Relaxed structures from a DFT study of N on O's site next to interstitial H in ZrO2 (P21/c); at a 3-fold site of O

They can include metastable forms, forms that only their symmetry keeps from distorting, and reference structures, such as a clean host or a free molecule. Many lattices were held, and may come from another functional. Learned potentials proposed many of the starting structures, and made any amorphous part.

A supercell with the defect (1 H, 1 N, 47 O and 24 Zr atoms, charge +2), relaxed in r2SCAN:
73
Lattice="-6.0151 5.2249 5.2704 -6.0151 -5.2249 5.2704 3.43 0 10.5114" pbc="T T T"
O -3.456 0.964 3.417
Zr -1.809 -0.219 3.741
Zr -4.693 -2.84 4.175
Zr -4.671 2.4 4.232
O -2.992 -1.713 4.495
O -1.098 1.274 5.146
O -0.616 -1.286 5.346
O -5.803 -1.286 5.395
O -5.791 3.972 5.417
O -3.885 -3.618 6.081
O -3.864 1.661 6.075
Zr -2.097 2.767 6.324
Zr -2.205 -2.389 6.36
Zr -5.198 -4.991 6.816
Zr -5.108 0.19 6.797
Zr 0.071 0.194 6.776
O -3.409 -0.936 7.108
O -3.611 4.001 7.415
O -6.684 -3.895 7.777
O -6.721 1.326 7.774
O -1.538 1.331 7.786
O -6.247 -1.366 8.008
O -1.045 -1.341 7.986
O -6.287 3.877 8.009
O -4.345 -4.403 8.738
O -4.424 0.79 8.734
O -9.489 0.93 8.674
O 0.804 0.889 8.673
H -3.157 2.524 8.656
N -3.715 3.374 8.746
Zr -7.802 -0.241 9.008
Zr -2.642 -0.243 9
Zr 2.536 -0.194 8.982
Zr -5.682 2.354 9.341
Zr -5.514 -2.828 9.421
O -3.781 -1.786 9.704
O -9.051 -1.588 9.923
O -7.137 1.24 10.42
O -2.022 1.316 10.391
O -6.603 -1.282 10.618
O -1.479 -1.239 10.631
O -4.739 1.85 11.198
O 0.342 1.724 11.276
O -4.799 -3.462 11.354
Zr -3.057 -2.383 11.638
Zr -2.997 2.77 11.744
Zr -0.818 0.22 12.042
Zr -5.915 0.251 12.007
O -4.214 -0.824 12.31
O -4.202 4.357 12.261
O 0.858 -0.9 12.352
O -2.396 -3.881 13.041
O -7.537 1.342 13.03
O -2.38 1.343 13.072
O -7.065 -1.299 13.213
O -1.926 -1.338 13.288
O -1.909 3.879 13.311
O -5.181 0.951 13.883
Zr -3.493 -0.212 14.268
Zr -8.519 -0.053 14.278
Zr -6.411 -2.833 14.663
Zr -6.367 2.439 14.678
O -4.739 -1.67 14.99
O -4.668 3.521 14.966
O -2.846 -3.945 15.671
O -7.94 1.328 15.7
O -2.809 1.276 15.676
O -7.659 -1.255 15.889
O -5.612 1.686 16.55
Zr -3.951 -2.386 16.882
Zr -3.942 2.834 16.877
Zr -6.839 0.235 17.336
O -5.189 -0.957 17.671

A supercell with the defect (1 H, 1 N, 47 O and 24 Zr atoms, charge +2), relaxed in HSE06:
73
Lattice="-6.0151 5.2249 5.2704 -6.0151 -5.2249 5.2704 3.43 0 10.5114" pbc="T T T"
O -3.449 0.971 3.402
Zr -1.814 -0.222 3.74
Zr -4.689 -2.842 4.178
Zr -4.665 2.396 4.233
O -3.001 -1.7 4.512
O -1.089 1.276 5.143
O -5.816 -1.286 5.401
O -0.627 -1.287 5.351
O -5.8 3.971 5.423
O -3.88 -3.626 6.06
O -3.854 1.645 6.056
Zr -2.099 2.761 6.322
Zr -2.21 -2.388 6.358
Zr -5.197 -4.985 6.813
Zr -5.104 0.189 6.798
Zr 0.073 0.195 6.779
O -3.419 -0.955 7.127
O -3.614 3.995 7.425
O -6.675 -3.895 7.772
O -6.707 1.327 7.77
O -1.526 1.332 7.782
O -6.259 -1.363 8.015
O -1.057 -1.34 7.994
O -6.296 3.879 8.014
O -4.329 -4.377 8.706
O -4.408 0.809 8.71
O -9.481 0.942 8.66
O 0.816 0.909 8.655
H -3.164 2.547 8.682
N -3.723 3.397 8.743
Zr -7.809 -0.244 9.009
Zr -2.645 -0.244 8.999
Zr 2.533 -0.195 8.982
Zr -5.678 2.351 9.337
Zr -5.508 -2.83 9.422
O -3.797 -1.761 9.728
O -9.052 -1.59 9.929
O -7.122 1.239 10.412
O -2.006 1.317 10.388
O -6.614 -1.287 10.625
O -1.492 -1.24 10.64
O -4.727 1.839 11.181
O -4.781 -3.492 11.327
O 0.354 1.707 11.262
Zr -3.06 -2.383 11.637
Zr -3 2.77 11.752
Zr -0.813 0.219 12.044
Zr -5.912 0.252 12.007
O -4.232 -0.849 12.336
O -4.219 4.334 12.29
O 0.847 -0.918 12.373
O -2.384 -3.886 13.034
O -7.524 1.341 13.021
O -2.37 1.338 13.064
O -7.075 -1.298 13.221
O -1.941 -1.34 13.295
O -1.922 3.877 13.319
O -5.168 0.971 13.863
Zr -3.498 -0.214 14.268
Zr -8.516 -0.049 14.269
Zr -6.406 -2.836 14.668
Zr -6.358 2.44 14.679
O -4.754 -1.649 15.015
O -4.681 3.542 14.991
O -2.836 -3.944 15.665
O -7.926 1.331 15.688
O -2.797 1.277 15.67
O -7.683 -1.248 15.898
O -5.6 1.671 16.533
Zr -3.958 -2.38 16.883
Zr -3.944 2.836 16.877
Zr -6.833 0.239 17.337
O -5.2 -0.969 17.689

A supercell with the defect (1 H, 1 N, 47 O and 24 Zr atoms, charge +2), relaxed in PBEsol:
73
Lattice="-6.0151 5.2249 5.2704 -6.0151 -5.2249 5.2704 3.43 0 10.5114" pbc="T T T"
O -3.453 0.962 3.415
Zr -1.806 -0.225 3.74
Zr -4.695 -2.848 4.175
Zr -4.673 2.391 4.232
O -2.995 -1.711 4.496
O -1.094 1.274 5.149
O -0.619 -1.285 5.346
O -5.807 -1.284 5.394
O -5.794 3.974 5.414
O -3.885 -3.614 6.073
O -3.86 1.66 6.072
Zr -2.094 2.773 6.323
Zr -2.205 -2.383 6.357
Zr -5.2 -4.982 6.814
Zr -5.108 0.198 6.798
Zr 0.069 0.201 6.78
O -3.414 -0.939 7.113
O -3.615 4.001 7.414
O -6.683 -3.893 7.778
O -6.719 1.327 7.774
O -1.537 1.332 7.787
O -6.248 -1.366 8.009
O -1.05 -1.341 7.988
O -6.284 3.878 8.007
O -4.338 -4.394 8.725
O -4.415 0.8 8.726
O -9.485 0.93 8.673
O 0.806 0.894 8.67
H -3.161 2.509 8.652
N -3.719 3.38 8.734
Zr -7.799 -0.249 9.008
Zr -2.639 -0.248 8.999
Zr 2.536 -0.201 8.982
Zr -5.684 2.35 9.339
Zr -5.514 -2.834 9.424
O -3.788 -1.776 9.714
O -9.051 -1.594 9.921
O -7.135 1.238 10.419
O -2.019 1.315 10.393
O -6.603 -1.281 10.619
O -1.482 -1.237 10.633
O -4.734 1.846 11.193
O -4.789 -3.472 11.347
O 0.346 1.722 11.273
Zr -3.051 -2.376 11.638
Zr -2.993 2.774 11.747
Zr -0.817 0.226 12.044
Zr -5.914 0.26 12.008
O -4.222 -0.833 12.321
O -4.212 4.347 12.278
O 0.856 -0.902 12.359
O -2.393 -3.881 13.041
O -7.531 1.344 13.028
O -2.376 1.342 13.073
O -7.068 -1.3 13.215
O -1.93 -1.34 13.288
O -1.911 3.877 13.314
O -5.176 0.955 13.88
Zr -3.493 -0.221 14.269
Zr -8.515 -0.057 14.273
Zr -6.417 -2.839 14.664
Zr -6.369 2.432 14.679
O -4.746 -1.666 14.997
O -4.675 3.526 14.976
O -2.847 -3.945 15.67
O -7.936 1.329 15.699
O -2.807 1.275 15.676
O -7.668 -1.252 15.893
O -5.609 1.686 16.548
Zr -3.95 -2.38 16.88
Zr -3.94 2.841 16.876
Zr -6.838 0.242 17.337
O -5.192 -0.958 17.675

A supercell with the defect (1 H, 1 N, 47 O and 24 Zr atoms, charge +2), relaxed in RPBE:
73
Lattice="-6.0151 5.2249 5.2704 -6.0151 -5.2249 5.2704 3.43 0 10.5114" pbc="T T T"
O -3.456 0.962 3.423
Zr -1.809 -0.222 3.74
Zr -4.696 -2.844 4.176
Zr -4.672 2.397 4.232
O -2.988 -1.72 4.482
O -1.104 1.27 5.145
O -0.607 -1.283 5.342
O -5.794 -1.284 5.393
O -5.783 3.975 5.415
O -3.887 -3.615 6.099
O -3.863 1.66 6.082
Zr -2.089 2.769 6.321
Zr -2.203 -2.383 6.362
Zr -5.2 -4.989 6.818
Zr -5.112 0.195 6.797
Zr 0.074 0.197 6.773
O -3.406 -0.927 7.096
O -3.611 3.993 7.415
O -6.692 -3.893 7.778
O -6.732 1.328 7.775
O -1.547 1.328 7.787
O -6.239 -1.37 8.005
O -1.034 -1.344 7.979
O -6.282 3.876 8.007
O -9.493 0.924 8.686
O 0.793 0.868 8.692
H -3.149 2.509 8.656
O -4.362 -4.43 8.769
O -4.436 0.775 8.757
N -3.713 3.361 8.751
Zr -7.798 -0.244 9.007
Zr -2.64 -0.245 9
Zr 2.54 -0.196 8.983
Zr -5.686 2.355 9.344
Zr -5.512 -2.831 9.419
O -3.764 -1.812 9.681
O -9.053 -1.585 9.921
O -7.149 1.239 10.424
O -2.036 1.315 10.393
O -6.593 -1.278 10.612
O -1.467 -1.236 10.626
O -4.751 1.867 11.217
O 0.333 1.738 11.287
O -4.816 -3.431 11.381
Zr -3.054 -2.379 11.64
Zr -2.996 2.777 11.742
Zr -0.822 0.227 12.039
Zr -5.916 0.256 12.005
O -4.185 4.383 12.232
O 0.864 -0.887 12.332
O -4.196 -0.798 12.283
O -2.406 -3.876 13.047
O -7.55 1.343 13.034
O -2.389 1.348 13.077
O -7.054 -1.302 13.208
O -1.915 -1.339 13.286
O -1.897 3.88 13.309
O -5.194 0.931 13.9
Zr -3.49 -0.214 14.267
Zr -8.521 -0.06 14.283
Zr -6.414 -2.835 14.659
Zr -6.372 2.434 14.675
O -4.654 3.498 14.939
O -4.728 -1.685 14.967
O -2.856 -3.947 15.674
O -7.951 1.325 15.709
O -2.817 1.273 15.679
O -7.645 -1.256 15.886
O -5.618 1.696 16.562
Zr -3.949 -2.384 16.88
Zr -3.942 2.838 16.874
Zr -6.842 0.238 17.336
O -5.185 -0.95 17.658
